Relaxed crystal structures

CsBa3I6 (P21/m), relaxed in r2SCAN+rVV10:
{"group": "P2_1/m", "cell": {"a": 15.244, "b": 4.94, "c": 13.898, "beta": 114.26}, "sites": [["Cs", "2e", 0.2183, 0.25, 0.089], ["Ba", "2e", 0.346, 0.25, 0.5026], ["Ba", "2e", 0.6008, 0.25, 0.1834], ["Ba", "2e", 1.0011, 0.25, 0.6892], ["I", "2e", 0.1125, 0.25, 0.499], ["I", "2e", 0.2427, 0.25, 0.8283], ["I", "2e", 0.4878, 0.25, 0.361], ["I", "2e", 0.5776, 0.25, 0.9186], ["I", "2e", 0.7682, 0.25, 0.6845], ["I", "2e", 0.9734, 0.25, 0.1256]]}

CsZr2I5 (P-1), relaxed in r2SCAN+rVV10:
{"group": "P-1", "cell": {"a": 6.876, "b": 7.506, "c": 12.309, "alpha": 81.21, "beta": 103.82, "gamma": 90}, "sites": [["Zr", "2i", 0.1876, 0.1239, 0.0043], ["Zr", "2i", 0.1885, 0.6238, 0.0051], ["I", "2i", 0.1605, 0.3278, 0.1876], ["I", "2i", 0.1603, 0.8282, 0.1875], ["I", "2i", 0.6376, 0.0906, 0.1367], ["I", "2i", 0.6386, 0.5907, 0.1373], ["Cs", "2i", 0.7308, 0.2664, 0.4346], ["I", "2i", 0.7194, 0.7628, 0.4491]]}

CsTh2I5 (Pbcm), relaxed in r2SCAN+rVV10:
{"group": "Pbcm", "cell": {"a": 7.921, "b": 7.077, "c": 23.099}, "sites": [["Cs", "4c", 0.2116, 0.25, 0], ["Th", "4d", 0.1255, 0.6386, 0.25], ["Th", "4d", 0.3736, 0.1379, 0.25], ["I", "4c", 0.7056, 0.25, 0], ["I", "8e", 0.1228, 0.531, 0.6532], ["I", "8e", 0.3767, 0.0317, 0.6539]]}

CsTh2I5 (P-1), relaxed in r2SCAN+rVV10:
{"group": "P-1", "cell": {"a": 7.288, "b": 7.735, "c": 13.031, "alpha": 81.64, "beta": 111.64, "gamma": 90.01}, "sites": [["Th", "2i", 0.2125, 0.1236, 0.0057], ["Th", "2i", 0.2125, 0.6236, 0.0061], ["I", "2i", 0.2015, 0.3255, 0.2014], ["I", "2i", 0.2004, 0.8258, 0.2017], ["I", "2i", 0.6842, 0.0838, 0.168], ["I", "2i", 0.6839, 0.5838, 0.1678], ["Cs", "2i", 0.7216, 0.2593, 0.4634], ["I", "2i", 0.737, 0.7582, 0.4682]]}

CsTh2I5 (P-1), relaxed in r2SCANh:
{"group": "P-1", "cell": {"a": 7.417, "b": 7.83, "c": 13.448, "alpha": 81.69, "beta": 110.23, "gamma": 90.09}, "sites": [["Th", "2i", 0.2061, 0.1226, 0.0061], ["Th", "2i", 0.2064, 0.6223, 0.0064], ["I", "2i", 0.1907, 0.326, 0.1942], ["I", "2i", 0.1896, 0.8262, 0.194], ["I", "2i", 0.6693, 0.087, 0.1553], ["I", "2i", 0.6693, 0.5871, 0.1553], ["Cs", "2i", 0.7259, 0.259, 0.4642], ["I", "2i", 0.7313, 0.759, 0.4649]]}

CsTh2I5 (P-1), relaxed in r2SCAN+rVV10:
{"group": "P-1", "cell": {"a": 7.384, "b": 7.738, "c": 11.89, "alpha": 80.66, "beta": 103.01, "gamma": 90}, "sites": [["Th", "2i", 0.2074, 0.1238, 0.0064], ["Th", "2i", 0.2086, 0.623, 0.0065], ["I", "2i", 0.1441, 0.3231, 0.2115], ["I", "2i", 0.1448, 0.8214, 0.2114], ["I", "2i", 0.6326, 0.082, 0.1715], ["I", "2i", 0.6341, 0.5822, 0.1725], ["Cs", "1f", 0.5, 0, 0.5], ["Cs", "1g", 0, 0.5, 0.5], ["I", "1h", 0.5, 0.5, 0.5], ["I", "1b", 0, 0, 0.5]]}

CsTh2I5 (P1), relaxed in r2SCAN+rVV10:
{"group": "P1", "cell": {"a": 7.218, "b": 7.824, "c": 23.17, "alpha": 85.14, "beta": 87.32, "gamma": 90}, "sites": [["Th", "1a", 0.209, 0.125, 0.003], ["Th", "1a", 0.2103, 0.6236, 0.0031], ["Th", "1a", 0.7901, 0.3762, 0.9975], ["Th", "1a", 0.7917, 0.8751, 0.9976], ["Th", "1a", 0.3304, -0.0004, 0.5004], ["Th", "1a", 0.3306, 0.4997, 0.5002], ["Th", "1a", 0.8249, 0.2496, 0.5003], ["Th", "1a", 0.8249, 0.7497, 0.5003], ["I", "1a", 0.0567, 0.3495, 0.1049], ["I", "1a", 0.0577, 0.8479, 0.1048], ["I", "1a", 0.9429, 0.1521, 0.8957], ["I", "1a", 0.9437, 0.6503, 0.8957], ["I", "1a", 0.5617, 0.1028, 0.0876], ["I", "1a", 0.5622, 0.6032, 0.088], ["I", "1a", 0.4383, 0.3968, 0.9124], ["I", "1a", 0.4389, 0.8971, 0.9131], ["I", "1a", 0.0155, 0.0235, 0.4053], ["I", "1a", 0.0145, 0.5235, 0.4052], ["I", "1a", 0.5142, 0.2745, 0.4032], ["I", "1a", 0.5142, 0.7736, 0.4032], ["I", "1a", 0.9857, -0.0243, 0.5955], ["I", "1a", 0.9868, 0.4758, 0.5952], ["I", "1a", 0.4852, 0.2249, 0.5974], ["I", "1a", 0.4852, 0.7258, 0.5974], ["Cs", "1a", 0.2815, 0.0632, 0.2463], ["Cs", "1a", 0.7909, 0.563, 0.2478], ["I", "1a", 0.2923, 0.5621, 0.2506], ["I", "1a", 0.7789, 0.0619, 0.2519], ["Cs", "1a", 0.7194, 0.9366, 0.7546], ["Cs", "1a", 0.2102, 0.4371, 0.7523], ["I", "1a", 0.7087, 0.438, 0.7491], ["I", "1a", 0.2217, 0.9379, 0.7496]]}
